Relaxed structures from a DFT study of O at the Σ9 (221)[1-10] symmetric tilt grain boundary in fcc Cu

They can include metastable forms and reference structures, such as a clean host or a free molecule. Learned potentials proposed many of the starting structures, and made any amorphous part.

A periodic cell (Cu160O), relaxed in r2SCAN with the first 24 atoms held:
161
Lattice="5.0567 7.5851 0 -5.0567 7.5851 0 0 0 24.3459" pbc="T T T"
Cu 0 0.867 0.545
Cu -2.528 8.452 0.545
Cu 0 8.452 0.545
Cu 2.528 8.452 0.545
Cu -1.264 2.915 1.049
Cu 1.264 2.915 1.049
Cu -1.264 10.5 1.049
Cu 1.264 10.5 1.049
Cu -2.529 5.087 1.557
Cu 0 5.087 1.557
Cu 2.529 5.087 1.557
Cu 0 12.672 1.557
Cu -3.793 8.88 22.789
Cu -1.264 8.88 22.789
Cu 1.264 8.88 22.789
Cu 3.793 8.88 22.789
Cu -2.529 6.708 23.297
Cu 0 6.707 23.297
Cu 2.529 6.708 23.297
Cu 0 14.293 23.297
Cu -1.264 4.66 23.801
Cu 1.264 4.66 23.801
Cu -1.264 12.245 23.801
Cu 1.264 12.245 23.801
Cu -3.79 7.142 2.211
Cu -1.261 7.143 2.21
Cu 1.268 7.142 2.208
Cu 3.797 7.141 2.208
Cu 0.006 1.676 2.852
Cu -2.523 9.261 2.854
Cu 0.007 9.26 2.854
Cu 2.536 9.26 2.853
Cu -1.258 3.811 3.376
Cu 1.27 3.81 3.376
Cu -1.257 11.394 3.38
Cu 1.271 11.394 3.38
Cu -2.522 5.903 3.977
Cu 0.008 5.905 3.975
Cu 2.538 5.902 3.976
Cu 0.008 13.487 3.981
Cu -3.785 7.994 4.608
Cu -1.256 7.996 4.607
Cu 1.278 7.996 4.606
Cu 3.805 7.994 4.606
Cu 0.012 2.537 5.18
Cu -2.519 10.123 5.181
Cu 0.013 10.121 5.183
Cu 2.543 10.123 5.179
Cu -1.251 4.647 5.752
Cu 1.277 4.647 5.751
Cu -1.251 12.23 5.763
Cu 1.278 12.23 5.763
Cu -2.516 6.737 6.377
Cu 0.016 6.743 6.373
Cu 2.548 6.736 6.375
Cu 0.016 14.321 6.384
Cu -3.777 8.842 6.966
Cu -1.25 8.845 6.966
Cu 1.284 8.845 6.965
Cu 3.811 8.84 6.964
Cu 0.018 3.382 7.528
Cu -2.512 10.967 7.535
Cu 0.019 10.968 7.544
Cu 2.548 10.967 7.534
Cu -1.253 5.491 8.142
Cu 1.294 5.491 8.141
Cu -1.238 13.067 8.163
Cu 1.28 13.067 8.163
Cu -5.036 7.568 8.775
Cu -2.515 7.576 8.762
Cu 0.022 7.579 8.759
Cu 2.559 7.575 8.76
Cu -1.244 2.11 9.302
Cu 1.29 2.111 9.303
Cu -1.24 9.698 9.308
Cu 1.286 9.698 9.308
Cu 0.025 4.24 9.826
Cu -2.527 4.232 9.905
Cu 2.577 4.233 9.905
Cu 0.026 11.818 9.942
Cu -3.771 6.287 10.606
Cu 3.824 6.285 10.607
Cu -1.267 6.352 10.553
Cu 1.321 6.352 10.551
Cu 0.031 0.876 11.124
Cu -2.504 8.463 11.132
Cu 0.03 8.456 11.131
Cu 2.565 8.461 11.131
Cu -1.293 2.895 11.634
Cu 1.35 2.901 11.634
Cu -1.225 10.515 11.624
Cu 1.284 10.515 11.625
O 0.018 4.493 11.804
Cu -2.513 6.699 12.714
Cu 0.019 6.712 12.732
Cu 2.551 6.699 12.713
Cu 0.019 14.29 12.719
Cu -1.231 12.236 13.244
Cu 1.269 12.237 13.244
Cu -1.307 4.64 13.341
Cu 1.346 4.643 13.341
Cu -2.495 10.041 13.749
Cu 2.539 10.041 13.75
Cu 0.023 10.054 13.735
Cu 0.023 2.413 13.784
Cu -3.768 7.988 14.415
Cu -1.242 7.993 14.404
Cu 1.281 7.992 14.404
Cu 3.805 7.988 14.415
Cu -2.517 5.889 15.058
Cu 0.017 5.887 15.068
Cu 2.552 5.889 15.059
Cu 0.017 13.475 15.051
Cu -1.248 3.737 15.604
Cu 1.28 3.737 15.603
Cu -1.247 11.332 15.572
Cu 1.28 11.331 15.572
Cu 0.015 1.649 16.194
Cu -2.509 9.238 16.179
Cu 0.016 9.245 16.172
Cu 2.541 9.237 16.179
Cu 3.804 7.15 16.816
Cu -3.778 7.15 16.816
Cu -1.25 7.155 16.815
Cu 1.277 7.155 16.816
Cu -2.517 5.026 17.385
Cu 0.012 5.027 17.392
Cu 2.541 5.026 17.386
Cu 0.013 12.609 17.374
Cu -1.254 2.915 17.972
Cu 1.278 2.916 17.971
Cu -1.254 10.505 17.959
Cu 1.278 10.505 17.959
Cu 0.009 0.831 18.589
Cu -2.519 8.42 18.589
Cu 0.01 8.423 18.585
Cu 2.538 8.42 18.589
Cu -3.785 6.311 19.168
Cu -1.255 6.314 19.168
Cu 1.274 6.314 19.169
Cu 3.803 6.311 19.168
Cu -2.52 4.187 19.739
Cu 0.008 4.187 19.74
Cu 2.536 4.187 19.74
Cu 0.008 11.771 19.734
Cu -1.259 2.098 20.371
Cu 1.269 2.098 20.37
Cu -1.259 9.684 20.366
Cu 1.27 9.684 20.366
Cu 0.005 0.008 20.97
Cu -2.523 7.593 20.967
Cu 0.005 7.594 20.967
Cu 2.534 7.593 20.968
Cu -1.26 5.461 21.493
Cu 1.268 5.461 21.493
Cu -1.259 13.045 21.492
Cu 1.268 13.044 21.492
Cu 0.002 3.346 22.138
Cu -2.526 10.93 22.137
Cu 0.002 10.93 22.136
Cu 2.53 10.93 22.137

A slab (Cu160O), relaxed in r2SCAN with the first 24 atoms held:
161
Lattice="5.0567 7.5851 0 -5.0567 7.5851 0 0 0 36.21" pbc="T T F"
Cu -3.795 8.882 16.549
Cu -1.267 8.882 16.549
Cu 1.262 8.882 16.549
Cu 3.79 8.882 16.549
Cu -2.531 6.708 17.066
Cu -0.002 6.707 17.066
Cu 2.526 6.708 17.066
Cu -0.002 14.293 17.066
Cu -1.267 4.665 17.564
Cu 1.262 4.665 17.564
Cu -1.267 12.25 17.564
Cu 1.262 12.25 17.564
Cu -0.002 0.872 18.65
Cu -2.531 8.457 18.65
Cu -0.002 8.457 18.65
Cu 2.526 8.457 18.65
Cu -1.267 2.915 19.148
Cu 1.262 2.915 19.148
Cu -1.267 10.5 19.148
Cu 1.262 10.5 19.148
Cu -2.531 5.089 19.665
Cu -0.002 5.089 19.665
Cu 2.526 5.089 19.665
Cu -0.002 12.674 19.665
O 1.263 5.911 5.51
Cu -0.099 6.785 6.409
Cu 2.622 6.789 6.41
Cu -2.56 6.732 6.508
Cu 0.026 14.318 6.507
Cu 1.261 4.588 6.871
Cu -1.303 4.633 7.025
Cu -1.231 12.22 7.024
Cu 1.261 12.218 6.998
Cu -0.004 2.548 7.554
Cu -2.53 10.134 7.555
Cu -0.002 10.124 7.553
Cu 2.524 10.123 7.553
Cu -3.795 8.076 8.146
Cu -1.271 8.06 8.115
Cu 1.261 8.055 8.126
Cu 3.795 8.06 8.117
Cu 0 5.932 8.744
Cu 2.524 5.932 8.743
Cu -2.53 5.927 8.785
Cu -0.003 13.512 8.785
Cu -1.266 3.788 9.343
Cu 1.262 3.812 9.282
Cu -1.268 11.373 9.343
Cu 1.262 11.372 9.343
Cu -0.003 1.687 9.945
Cu -2.527 9.272 9.944
Cu -0.001 9.265 9.934
Cu 2.526 9.264 9.934
Cu -3.795 7.182 10.542
Cu -1.263 7.178 10.542
Cu 1.262 7.174 10.535
Cu 3.787 7.178 10.542
Cu -2.531 5.06 11.125
Cu 0 5.058 11.106
Cu 2.523 5.058 11.106
Cu -0.003 12.646 11.124
Cu -1.267 2.947 11.714
Cu 1.263 2.954 11.699
Cu -1.264 10.532 11.714
Cu 1.262 10.53 11.717
Cu -0.001 0.852 12.335
Cu -2.532 8.438 12.334
Cu -0.002 8.437 12.333
Cu 2.525 8.437 12.334
Cu -3.794 6.333 12.915
Cu -1.263 6.332 12.911
Cu 1.262 6.33 12.908
Cu 3.789 6.331 12.911
Cu -2.53 4.206 13.489
Cu -0.002 4.208 13.482
Cu 2.527 4.207 13.481
Cu -0.001 11.791 13.489
Cu -1.265 2.111 14.118
Cu 1.262 2.114 14.115
Cu -1.269 9.697 14.118
Cu 1.262 9.696 14.122
Cu -0.002 0.019 14.723
Cu -2.53 7.604 14.723
Cu -0.001 7.603 14.722
Cu 2.526 7.603 14.722
Cu -1.266 5.472 15.248
Cu 1.263 5.47 15.245
Cu -1.265 13.057 15.247
Cu 1.263 13.057 15.248
Cu -0.001 3.354 15.889
Cu -2.531 10.94 15.887
Cu -0.003 10.938 15.89
Cu 2.528 10.938 15.891
Cu -3.794 7.144 20.324
Cu -1.265 7.145 20.324
Cu 1.263 7.145 20.324
Cu 3.792 7.145 20.324
Cu -0.001 1.678 20.967
Cu -2.53 9.263 20.967
Cu -0.001 9.263 20.967
Cu 2.527 9.263 20.967
Cu -1.265 3.81 21.493
Cu 1.263 3.81 21.492
Cu -1.265 11.395 21.493
Cu 1.263 11.395 21.493
Cu -2.529 5.901 22.096
Cu -0.001 5.901 22.097
Cu 2.528 5.901 22.097
Cu -0.001 13.486 22.096
Cu -3.793 7.996 22.727
Cu -1.265 7.996 22.727
Cu 1.263 7.996 22.727
Cu 3.791 7.996 22.727
Cu 0 2.538 23.302
Cu -2.529 10.123 23.302
Cu 0 10.123 23.302
Cu 2.528 10.123 23.302
Cu -1.265 4.641 23.884
Cu 1.263 4.64 23.883
Cu -1.265 12.226 23.884
Cu 1.263 12.226 23.884
Cu -2.529 6.733 24.502
Cu -0.001 6.733 24.502
Cu 2.528 6.733 24.502
Cu -0.001 14.318 24.502
Cu -3.793 8.848 25.092
Cu -1.265 8.848 25.092
Cu 1.264 8.848 25.092
Cu 3.792 8.848 25.091
Cu 0 3.382 25.677
Cu -2.529 10.967 25.677
Cu 0 10.967 25.677
Cu 2.528 10.967 25.676
Cu -1.263 5.469 26.286
Cu 1.265 5.468 26.286
Cu -1.263 13.054 26.286
Cu 1.265 13.054 26.285
Cu -2.528 7.577 26.875
Cu 0.001 7.577 26.874
Cu 2.529 7.577 26.874
Cu 0.001 15.162 26.874
Cu -1.264 2.126 27.438
Cu 1.265 2.126 27.439
Cu -1.263 9.711 27.439
Cu 1.265 9.711 27.438
Cu -2.528 4.263 28.105
Cu 0.001 4.263 28.106
Cu 2.529 4.263 28.107
Cu 0 11.848 28.106
Cu -3.792 6.337 28.667
Cu -1.264 6.337 28.668
Cu 1.265 6.337 28.668
Cu 3.793 6.337 28.668
Cu 0 0.837 29.221
Cu -2.529 8.423 29.222
Cu 0 8.422 29.222
Cu 2.528 8.422 29.221
Cu -1.264 2.908 29.732
Cu 1.264 2.909 29.734
Cu -1.264 10.493 29.733
Cu 1.264 10.493 29.732

A slab (Cu160O), relaxed in r2SCAN with the first 24 atoms held:
161
Lattice="5.0567 7.5851 0 -5.0567 7.5851 0 0 0 36.21" pbc="T T F"
Cu -3.795 8.882 16.549
Cu -1.267 8.882 16.549
Cu 1.262 8.882 16.549
Cu 3.79 8.882 16.549
Cu -2.531 6.708 17.066
Cu -0.002 6.707 17.066
Cu 2.526 6.708 17.066
Cu -0.002 14.293 17.066
Cu -1.267 4.665 17.564
Cu 1.262 4.665 17.564
Cu -1.267 12.25 17.564
Cu 1.262 12.25 17.564
Cu -0.002 0.872 18.65
Cu -2.531 8.457 18.65
Cu -0.002 8.457 18.65
Cu 2.526 8.457 18.65
Cu -1.267 2.915 19.148
Cu 1.262 2.915 19.148
Cu -1.267 10.5 19.148
Cu 1.262 10.5 19.148
Cu -2.531 5.089 19.665
Cu -0.002 5.089 19.665
Cu 2.526 5.089 19.665
Cu -0.002 12.674 19.665
O -0.002 5.164 5.63
Cu -2.579 6.766 6.503
Cu -0.001 6.837 6.451
Cu 2.575 6.767 6.502
Cu -0.002 14.309 6.507
Cu -1.315 4.598 6.866
Cu 1.311 4.599 6.866
Cu -1.253 12.223 7.01
Cu 1.249 12.222 7.01
Cu -0.002 10.114 7.532
Cu -0.002 2.522 7.561
Cu -2.519 10.133 7.555
Cu 2.516 10.133 7.555
Cu -3.789 8.07 8.145
Cu -1.262 8.075 8.132
Cu 1.257 8.074 8.133
Cu 3.786 8.069 8.145
Cu -2.517 5.911 8.761
Cu -0.001 5.929 8.754
Cu 2.515 5.911 8.76
Cu -0.001 13.514 8.791
Cu -1.272 3.803 9.3
Cu 1.269 3.803 9.299
Cu -1.259 11.37 9.34
Cu 1.257 11.37 9.339
Cu -0.002 1.696 9.939
Cu -2.528 9.276 9.949
Cu -0.001 9.275 9.947
Cu 2.526 9.275 9.948
Cu -3.791 7.179 10.542
Cu -1.265 7.177 10.535
Cu 1.262 7.177 10.535
Cu 3.787 7.179 10.542
Cu -2.53 5.058 11.116
Cu -0.002 5.054 11.1
Cu 2.527 5.058 11.116
Cu -0.001 12.645 11.123
Cu -1.265 2.952 11.709
Cu 1.263 2.953 11.708
Cu -1.268 10.535 11.72
Cu 1.266 10.535 11.721
Cu -0.002 0.856 12.331
Cu -2.531 8.436 12.336
Cu -0.002 8.437 12.334
Cu 2.527 8.436 12.336
Cu -3.794 6.333 12.913
Cu -1.265 6.33 12.905
Cu 1.262 6.33 12.906
Cu 3.792 6.333 12.913
Cu -2.528 4.208 13.488
Cu -0.002 4.21 13.482
Cu 2.525 4.207 13.488
Cu -0.001 11.792 13.489
Cu -1.266 2.113 14.118
Cu 1.263 2.113 14.118
Cu -1.267 9.697 14.121
Cu 1.263 9.696 14.121
Cu -0.002 0.021 14.722
Cu -2.53 7.604 14.722
Cu -0.002 7.602 14.722
Cu 2.527 7.603 14.722
Cu -1.266 5.473 15.247
Cu 1.264 5.473 15.247
Cu -1.265 13.057 15.247
Cu 1.263 13.057 15.247
Cu -0.001 3.356 15.887
Cu -2.53 10.939 15.89
Cu -0.002 10.938 15.891
Cu 2.527 10.939 15.891
Cu -3.793 7.145 20.325
Cu -1.265 7.145 20.325
Cu 1.264 7.145 20.325
Cu 3.792 7.145 20.325
Cu 0 1.679 20.967
Cu -2.529 9.263 20.968
Cu 0 9.263 20.968
Cu 2.529 9.263 20.968
Cu -1.264 3.81 21.493
Cu 1.265 3.81 21.493
Cu -1.264 11.395 21.493
Cu 1.265 11.395 21.493
Cu -2.527 5.901 22.098
Cu 0.001 5.901 22.097
Cu 2.53 5.901 22.097
Cu 0.001 13.486 22.097
Cu -3.791 7.995 22.728
Cu -1.263 7.995 22.728
Cu 1.266 7.995 22.728
Cu 3.794 7.995 22.728
Cu 0.003 2.537 23.304
Cu -2.526 10.122 23.304
Cu 0.003 10.121 23.303
Cu 2.531 10.122 23.303
Cu -1.262 4.64 23.885
Cu 1.267 4.64 23.885
Cu -1.262 12.225 23.885
Cu 1.267 12.225 23.885
Cu -2.526 6.733 24.504
Cu 0.003 6.732 24.504
Cu 2.532 6.732 24.504
Cu 0.003 14.317 24.503
Cu -3.789 8.847 25.094
Cu -1.261 8.847 25.094
Cu 1.268 8.847 25.093
Cu 3.796 8.847 25.093
Cu 0.004 3.381 25.679
Cu -2.524 10.966 25.678
Cu 0.004 10.966 25.678
Cu 2.533 10.966 25.678
Cu -1.259 5.468 26.288
Cu 1.27 5.468 26.288
Cu -1.259 13.053 26.288
Cu 1.27 13.053 26.288
Cu -5.051 7.576 26.876
Cu -2.523 7.576 26.877
Cu 0.006 7.576 26.876
Cu 2.534 7.576 26.876
Cu -1.258 2.125 27.44
Cu 1.27 2.125 27.441
Cu -1.258 9.71 27.441
Cu 1.27 9.71 27.44
Cu -2.523 4.262 28.108
Cu 0.005 4.262 28.108
Cu 2.534 4.261 28.108
Cu 0.005 11.847 28.108
Cu -3.787 6.336 28.669
Cu -1.259 6.336 28.67
Cu 1.27 6.336 28.67
Cu 3.798 6.336 28.669
Cu 0.005 0.836 29.224
Cu -2.523 8.421 29.224
Cu 0.005 8.421 29.224
Cu 2.534 8.421 29.223
Cu -1.259 2.907 29.735
Cu 1.269 2.907 29.736
Cu -1.259 10.492 29.735
Cu 1.269 10.492 29.735

A slab (Cu160O), relaxed in r2SCAN with the first 24 atoms held:
161
Lattice="5.0567 7.5851 0 -5.0567 7.5851 0 0 0 36.21" pbc="T T F"
Cu -3.795 8.882 16.549
Cu -1.267 8.882 16.549
Cu 1.262 8.882 16.549
Cu 3.79 8.882 16.549
Cu -2.531 6.708 17.066
Cu -0.002 6.707 17.066
Cu 2.526 6.708 17.066
Cu -0.002 14.293 17.066
Cu -1.267 4.665 17.564
Cu 1.262 4.665 17.564
Cu -1.267 12.25 17.564
Cu 1.262 12.25 17.564
Cu -0.002 0.872 18.65
Cu -2.531 8.457 18.65
Cu -0.002 8.457 18.65
Cu 2.526 8.457 18.65
Cu -1.267 2.915 19.148
Cu 1.262 2.915 19.148
Cu -1.267 10.5 19.148
Cu 1.262 10.5 19.148
Cu -2.531 5.089 19.665
Cu -0.002 5.089 19.665
Cu 2.526 5.089 19.665
Cu -0.002 12.674 19.665
Cu -2.524 6.701 6.48
Cu 0.004 6.701 6.481
Cu 2.532 6.701 6.48
Cu 0.004 14.286 6.48
Cu -1.26 4.629 6.991
Cu 1.268 4.629 6.99
Cu -1.26 12.215 6.991
Cu 1.268 12.214 6.991
Cu 0.004 2.544 7.544
Cu -2.524 10.129 7.544
Cu 0.005 10.129 7.544
Cu 2.533 10.129 7.544
Cu -3.788 8.056 8.107
Cu -1.26 8.056 8.107
Cu 1.269 8.056 8.107
Cu 3.797 8.056 8.107
Cu -2.524 5.918 8.774
Cu 0.005 5.918 8.774
Cu 2.533 5.918 8.774
Cu 0.004 13.504 8.774
Cu -1.26 3.784 9.338
Cu 1.268 3.785 9.338
Cu -1.26 11.37 9.338
Cu 1.268 11.369 9.338
Cu 0.004 1.676 9.927
Cu -2.525 9.261 9.927
Cu 0.004 9.261 9.927
Cu 2.532 9.261 9.927
Cu -3.789 7.175 10.536
Cu -1.261 7.175 10.536
Cu 1.267 7.175 10.537
Cu 3.796 7.175 10.536
Cu -2.526 5.055 11.121
Cu 0.002 5.055 11.121
Cu 2.531 5.055 11.121
Cu 0.002 12.64 11.121
Cu -1.263 2.94 11.71
Cu 1.266 2.941 11.71
Cu -1.263 10.525 11.711
Cu 1.266 10.526 11.711
Cu 0.001 0.848 12.329
Cu -2.527 8.434 12.329
Cu 0.001 8.433 12.33
Cu 2.53 8.433 12.33
Cu -3.791 6.33 12.911
Cu -1.263 6.33 12.911
Cu 1.266 6.329 12.911
Cu 3.794 6.33 12.911
Cu -2.527 4.203 13.486
Cu 0 4.203 13.486
Cu 2.529 4.203 13.486
Cu 0 11.789 13.486
Cu -1.264 2.109 14.117
Cu 1.265 2.109 14.117
Cu -1.264 9.694 14.117
Cu 1.265 9.694 14.117
Cu -0.001 0.018 14.721
Cu -2.529 7.603 14.721
Cu 0 7.602 14.721
Cu 2.528 7.602 14.721
Cu -1.264 5.471 15.247
Cu 1.264 5.47 15.247
Cu -1.265 13.056 15.247
Cu 1.264 13.056 15.246
Cu -0.001 3.353 15.89
Cu -2.529 10.938 15.89
Cu -0.001 10.938 15.889
Cu 2.528 10.938 15.889
Cu -3.793 7.144 20.32
Cu -1.264 7.145 20.326
Cu 1.264 7.145 20.325
Cu 3.791 7.144 20.327
Cu 0 1.677 20.965
Cu -2.527 9.263 20.965
Cu 0.001 9.262 20.968
Cu 2.528 9.261 20.969
Cu -1.264 3.808 21.494
Cu 1.263 3.81 21.497
Cu -1.265 11.394 21.493
Cu 1.263 11.391 21.49
Cu -2.529 5.9 22.092
Cu 0.002 5.9 22.099
Cu 2.527 5.899 22.099
Cu 0.001 13.485 22.092
Cu -3.791 7.995 22.72
Cu -1.261 7.996 22.729
Cu 1.265 7.993 22.736
Cu 3.792 7.995 22.729
Cu 0.001 2.533 23.301
Cu -2.526 10.119 23.3
Cu 0.001 10.119 23.307
Cu 2.53 10.119 23.307
Cu -1.264 4.64 23.88
Cu 1.266 4.639 23.899
Cu -1.261 12.226 23.881
Cu 1.266 12.222 23.877
Cu -2.526 6.735 24.493
Cu 0.002 6.732 24.509
Cu 2.531 6.732 24.509
Cu 0.003 14.32 24.493
Cu -3.79 8.843 25.088
Cu -1.258 8.843 25.099
Cu 1.266 8.842 25.107
Cu 3.79 8.842 25.1
Cu -0.006 3.373 25.669
Cu -2.516 10.958 25.669
Cu 0.005 10.962 25.678
Cu 2.53 10.962 25.679
Cu -1.262 5.472 26.273
Cu 1.268 5.487 26.308
Cu -1.258 13.057 26.273
Cu 1.268 13.06 26.268
Cu -2.524 7.578 26.871
Cu 0.009 7.572 26.908
Cu 2.527 7.572 26.907
Cu 0.003 15.163 26.87
Cu 1.268 2.131 27.418
Cu -1.28 2.104 27.462
Cu -1.24 9.69 27.462
Cu 1.268 9.696 27.46
Cu -2.526 4.263 28.077
Cu 0 4.256 28.054
Cu 2.537 4.256 28.054
Cu 0.005 11.848 28.077
Cu -1.3 6.324 28.647
Cu 3.837 6.325 28.646
Cu -3.788 6.34 28.671
Cu 1.269 6.236 28.768
Cu 0.027 0.866 29.209
Cu -2.547 8.451 29.209
Cu -0.074 8.45 29.338
Cu 2.611 8.452 29.337
Cu -1.237 2.969 29.72
Cu 1.268 2.955 29.712
Cu -1.284 10.554 29.72
Cu 1.268 10.585 29.716
O 1.27 7.465 30.182

A slab (Cu160O), relaxed in r2SCAN with the first 24 atoms held:
161
Lattice="5.0567 7.5851 0 -5.0567 7.5851 0 0 0 36.21" pbc="T T F"
Cu -3.795 8.882 16.549
Cu -1.267 8.882 16.549
Cu 1.262 8.882 16.549
Cu 3.79 8.882 16.549
Cu -2.531 6.708 17.066
Cu -0.002 6.707 17.066
Cu 2.526 6.708 17.066
Cu -0.002 14.293 17.066
Cu -1.267 4.665 17.564
Cu 1.262 4.665 17.564
Cu -1.267 12.25 17.564
Cu 1.262 12.25 17.564
Cu -0.002 0.872 18.65
Cu -2.531 8.457 18.65
Cu -0.002 8.457 18.65
Cu 2.526 8.457 18.65
Cu -1.267 2.915 19.148
Cu 1.262 2.915 19.148
Cu -1.267 10.5 19.148
Cu 1.262 10.5 19.148
Cu -2.531 5.089 19.665
Cu -0.002 5.089 19.665
Cu 2.526 5.089 19.665
Cu -0.002 12.674 19.665
Cu -2.519 6.701 6.479
Cu 0.009 6.701 6.479
Cu 2.538 6.701 6.48
Cu 0.009 14.287 6.48
Cu -1.255 4.63 6.99
Cu 1.273 4.63 6.99
Cu -1.255 12.215 6.991
Cu 1.274 12.215 6.991
Cu 0.009 2.544 7.543
Cu -2.519 10.13 7.544
Cu 0.01 10.129 7.543
Cu 2.538 10.129 7.543
Cu -3.783 8.056 8.106
Cu -1.255 8.056 8.106
Cu 1.274 8.056 8.106
Cu 3.802 8.056 8.106
Cu -2.519 5.919 8.774
Cu 0.009 5.919 8.773
Cu 2.538 5.918 8.774
Cu 0.009 13.504 8.774
Cu -1.256 3.784 9.337
Cu 1.273 3.784 9.338
Cu -1.256 11.369 9.338
Cu 1.273 11.369 9.338
Cu 0.009 1.676 9.926
Cu -2.52 9.261 9.926
Cu 0.009 9.261 9.926
Cu 2.537 9.261 9.926
Cu -3.785 7.175 10.536
Cu -1.257 7.175 10.536
Cu 1.272 7.175 10.535
Cu 3.8 7.175 10.536
Cu -2.522 5.055 11.12
Cu 0.006 5.055 11.12
Cu 2.534 5.055 11.121
Cu 0.006 12.64 11.121
Cu -1.259 2.941 11.71
Cu 1.27 2.941 11.71
Cu -1.259 10.526 11.711
Cu 1.269 10.526 11.711
Cu 0.004 0.848 12.329
Cu -2.524 8.433 12.329
Cu 0.004 8.433 12.329
Cu 2.533 8.433 12.329
Cu -3.788 6.33 12.911
Cu -1.26 6.33 12.91
Cu 1.268 6.33 12.91
Cu 3.797 6.33 12.911
Cu -2.525 4.203 13.486
Cu 0.003 4.203 13.485
Cu 2.531 4.203 13.486
Cu 0.003 11.788 13.487
Cu -1.262 2.109 14.116
Cu 1.267 2.109 14.116
Cu -1.261 9.694 14.117
Cu 1.267 9.694 14.117
Cu 0.001 0.018 14.721
Cu -2.527 7.603 14.721
Cu 0.001 7.603 14.721
Cu 2.53 7.603 14.72
Cu -1.264 5.471 15.246
Cu 1.265 5.471 15.246
Cu -1.264 13.056 15.246
Cu 1.265 13.056 15.246
Cu 0 3.353 15.889
Cu -2.529 10.938 15.889
Cu 0 10.938 15.89
Cu 2.528 10.938 15.889
Cu -3.793 7.149 20.328
Cu -1.264 7.146 20.324
Cu 1.263 7.146 20.324
Cu 3.793 7.148 20.327
Cu 0 1.682 20.97
Cu -2.528 9.264 20.966
Cu 0 9.266 20.966
Cu 2.528 9.265 20.966
Cu -1.264 3.811 21.493
Cu 1.266 3.811 21.493
Cu -1.263 11.398 21.493
Cu 1.264 11.398 21.493
Cu -2.528 5.906 22.095
Cu 0.002 5.903 22.096
Cu 2.53 5.906 22.095
Cu 0.001 13.492 22.098
Cu -3.791 8.004 22.733
Cu -1.262 8.001 22.726
Cu 1.267 8.001 22.726
Cu 3.795 8.004 22.734
Cu 0.004 2.548 23.316
Cu -2.523 10.127 23.301
Cu 0.004 10.126 23.303
Cu 2.531 10.127 23.3
Cu -1.261 4.648 23.884
Cu 1.268 4.648 23.884
Cu -1.26 12.233 23.883
Cu 1.268 12.233 23.884
Cu -2.521 6.741 24.501
Cu 0.005 6.742 24.5
Cu 2.531 6.74 24.501
Cu 0.005 14.331 24.505
Cu -3.787 8.863 25.101
Cu -1.26 8.854 25.094
Cu 1.27 8.854 25.095
Cu 3.797 8.863 25.101
Cu 0.006 3.398 25.707
Cu -2.523 10.974 25.672
Cu 0.006 10.975 25.675
Cu 2.535 10.974 25.673
Cu -1.253 5.475 26.293
Cu 1.267 5.474 26.293
Cu -1.256 13.068 26.278
Cu 1.27 13.069 26.278
Cu 0.007 0.015 26.871
Cu -2.521 7.585 26.872
Cu 0.007 7.584 26.88
Cu 2.535 7.584 26.872
Cu -1.254 9.719 27.438
Cu 1.269 9.719 27.438
Cu -1.264 2.144 27.464
Cu 1.279 2.144 27.464
Cu -2.553 4.267 28.076
Cu 0.008 4.297 28.127
Cu 2.568 4.267 28.076
Cu 0.008 11.867 28.104
Cu -3.789 6.356 28.664
Cu -1.276 6.368 28.664
Cu 1.29 6.367 28.665
Cu 3.803 6.355 28.664
Cu 0.008 0.849 29.213
Cu -2.516 8.439 29.227
Cu 0.008 8.418 29.225
Cu 2.53 8.439 29.227
Cu -1.231 10.49 29.727
Cu 1.247 10.49 29.727
Cu -1.359 2.904 29.829
Cu 1.374 2.906 29.83
O 0.007 4.13 30.09
